Relaxed surfaces of LaSiRu2 (Cmcm)

Miller indices refer to the conventional cell with roughly a = 4.2 Å, b = 17.4 Å, c = 4.2 Å. A slab's termination, or an adsorbate's site, needn't be the most stable one. Unless it was free, the lattice is the bulk crystal's, which may come from another functional.

A (010) slab (2 La, 4 Ru and 2 Si atoms), relaxed in RPBE with the first 4 atoms held:
8
Lattice="4.3158 0 0 0 4.3882 0 0 0 22.6295" pbc="T T F"
La 1.079 0 6.78
Ru 3.237 2.194 7.827
Ru 1.079 2.194 8.823
La 3.237 0 10.062
Si 1.079 2.194 11.4
Ru 1.079 0 12.45
Ru 3.237 2.194 12.475
Si 3.237 0 13.382

A (010) slab (2 La, 4 Ru and 2 Si atoms), relaxed in RPBE with the first 5 atoms held:
8
Lattice="4.3158 0 0 0 4.3882 0 0 0 22.6295" pbc="T T F"
Si 3.237 0 6.775
Ru 1.079 0 7.711
Ru 3.237 2.194 7.687
Si 1.079 2.194 8.78
La 3.237 0 10.068
Ru 1.079 2.194 11.385
Ru 3.237 2.194 12.363
La 1.079 0 13.393

A (010) slab with N added as an adsorbate (4 La, 1 N, 8 Ru and 4 Si atoms), relaxed in RPBE with the first 10 atoms held:
17
Lattice="4.3158 4.3882 0 -4.3158 4.3882 0 0 0 22.6295" pbc="T T F"
Si -1.079 4.388 6.775
Si 3.237 4.388 6.775
Ru -1.079 2.194 7.687
Ru -3.237 4.388 7.711
Ru 1.079 4.388 7.711
Ru -1.079 6.582 7.687
Si 1.079 2.194 8.78
Si 1.079 6.582 8.78
La -1.079 4.388 10.068
La 3.237 4.388 10.068
Ru 1.079 2.194 11.423
Ru 1.079 6.582 11.423
Ru -1.079 1.823 12.443
Ru -1.079 6.954 12.443
N 3.237 4.388 13.251
La -3.042 4.388 13.523
La 0.884 4.388 13.523

A (010) slab with N added as an adsorbate (4 La, 1 N, 8 Ru and 4 Si atoms), relaxed in RPBE with the first 10 atoms held:
17
Lattice="4.3158 4.3882 0 -4.3158 4.3882 0 0 0 22.6295" pbc="T T F"
Si -1.079 4.388 6.775
Si 3.237 4.388 6.775
Ru -1.079 2.194 7.687
Ru -3.237 4.388 7.711
Ru 1.079 4.388 7.711
Ru -1.079 6.582 7.687
Si 1.079 2.194 8.78
Si 1.079 6.582 8.78
La -1.079 4.388 10.068
La 3.237 4.388 10.068
Ru 1.045 2.182 11.371
Ru 1.113 6.57 11.371
Ru -1.079 6.51 12.297
Ru -1.079 2.139 12.496
La -3.347 4.312 13.496
La 1.189 4.312 13.496
N 3.237 5.43 13.991

A (010) slab (4 La, 8 Ru and 4 Si atoms), relaxed in RPBE with the first 10 atoms held:
16
Lattice="4.3158 4.3882 0 -4.3158 4.3882 0 0 0 22.6295" pbc="T T F"
Si -1.079 4.388 6.775
Si 3.237 4.388 6.775
Ru -1.079 2.194 7.687
Ru -3.237 4.388 7.711
Ru 1.079 4.388 7.711
Ru -1.079 6.582 7.687
Si 1.079 2.194 8.78
Si 1.079 6.582 8.78
La -1.079 4.388 10.068
La 3.237 4.388 10.068
Ru 1.079 2.194 11.388
Ru 1.079 6.582 11.388
Ru -1.079 2.198 12.364
Ru -1.079 6.578 12.364
La -3.246 4.388 13.392
La 1.088 4.388 13.392

A (150) slab (6 La, 12 Ru and 6 Si atoms), relaxed in RPBE:
24
Lattice="4.3158 0 0 0 13.7426 0 0 0 22.2426" pbc="T T F"
Ru 1.079 5.378 7.94
Ru 3.237 11.273 8.087
Si 3.237 13.6 8.4
La 3.237 8.113 8.457
La 1.079 2.534 8.565
Ru 3.237 4.948 8.838
Si 1.079 10.63 8.902
Ru 1.079 13.033 9.212
Ru 3.237 1.039 10.475
Ru 1.079 9.044 10.738
Si 3.237 3.447 10.84
La 1.079 5.899 11.044
La 3.237 11.616 11.199
Si 1.079 0.325 11.403
Ru 3.237 8.471 11.504
Ru 1.079 2.734 11.768
Ru 3.237 4.482 13.03
Si 3.237 6.885 13.341
Ru 1.079 12.566 13.405
La 3.237 1.238 13.678
Si 1.079 3.915 13.842
La 1.079 9.402 13.785
Ru 1.079 6.242 14.156
Ru 3.237 12.136 14.303

A (150) slab with N added as an adsorbate (12 La, 1 N, 24 Ru and 12 Si atoms), relaxed in RPBE with the first 24 atoms held:
49
Lattice="8.6316 0 0 0 13.7426 0 0 0 22.2426" pbc="T T F"
Ru 1.079 5.378 6.69
Ru 5.395 5.378 6.69
Ru 3.237 11.273 6.837
Ru 7.553 11.273 6.837
La 3.237 8.113 7.207
La 7.553 8.113 7.207
Si 3.237 13.6 7.15
Si 7.553 13.6 7.15
La 1.079 2.534 7.315
La 5.395 2.534 7.315
Ru 3.237 4.948 7.588
Ru 7.553 4.948 7.588
Si 1.079 10.63 7.652
Si 5.395 10.63 7.652
Ru 1.079 13.033 7.962
Ru 5.395 13.033 7.962
Ru 3.237 1.039 9.225
Ru 7.553 1.039 9.225
Ru 1.079 9.044 9.488
Ru 5.395 9.044 9.488
Si 3.237 3.447 9.59
Si 7.553 3.447 9.59
La 3.237 11.616 9.949
La 7.553 11.616 9.949
La 1.071 5.909 9.796
La 5.402 5.909 9.796
Si 1.08 0.319 10.161
Si 5.394 0.319 10.161
Ru 3.237 8.441 10.226
Ru 7.553 8.461 10.241
Ru 1.078 2.739 10.5
Ru 5.395 2.739 10.5
Ru 3.237 4.458 11.774
Ru 7.553 4.472 11.763
Si 3.237 6.857 12.074
Si 7.553 6.877 12.086
Ru 1.112 12.659 12.191
Ru 5.362 12.659 12.191
La 3.237 1.356 12.421
La 7.552 1.23 12.496
Si 1.067 3.903 12.587
Si 5.406 3.903 12.587
La 1.2 9.405 12.707
La 5.274 9.405 12.707
Ru 1.08 6.213 12.897
Ru 5.394 6.213 12.897
Ru 7.553 12.272 13.035
Ru 3.237 12.007 13.089
N 3.237 10.227 13.548

A (150) slab with N added as an adsorbate (12 La, 1 N, 24 Ru and 12 Si atoms), relaxed in RPBE with the first 24 atoms held:
49
Lattice="8.6316 0 0 0 13.7426 0 0 0 22.2426" pbc="T T F"
Ru 1.079 5.378 6.69
Ru 5.395 5.378 6.69
Ru 3.237 11.273 6.837
Ru 7.553 11.273 6.837
La 3.237 8.113 7.207
La 7.553 8.113 7.207
Si 3.237 13.6 7.15
Si 7.553 13.6 7.15
La 1.079 2.534 7.315
La 5.395 2.534 7.315
Ru 3.237 4.948 7.588
Ru 7.553 4.948 7.588
Si 1.079 10.63 7.652
Si 5.395 10.63 7.652
Ru 1.079 13.033 7.962
Ru 5.395 13.033 7.962
Ru 3.237 1.039 9.225
Ru 7.553 1.039 9.225
Ru 1.079 9.044 9.488
Ru 5.395 9.044 9.488
Si 3.237 3.447 9.59
Si 7.553 3.447 9.59
La 3.237 11.616 9.949
La 7.553 11.616 9.949
La 1.103 5.904 9.803
La 5.406 5.906 9.803
Si 5.384 0.367 10.129
Si 1.073 0.294 10.187
Ru 7.556 8.432 10.203
Ru 3.242 8.488 10.281
Ru 1.085 2.725 10.508
Ru 5.399 2.759 10.501
Ru 3.256 4.482 11.775
Ru 7.574 4.479 11.771
Si 3.288 6.884 12.108
Si 7.601 6.882 12.086
Ru 5.153 12.691 12.146
Ru 0.89 12.527 12.197
La 7.565 1.279 12.425
La 3.205 1.305 12.462
La 5.649 9.523 12.52
Si 1.095 3.9 12.593
Si 5.416 3.925 12.593
La 1.217 9.363 12.596
N 8.238 11.083 12.623
Ru 1.117 6.209 12.919
Ru 5.441 6.241 12.912
Ru 3.056 12.271 13.079
Ru 7.047 12.273 13.422
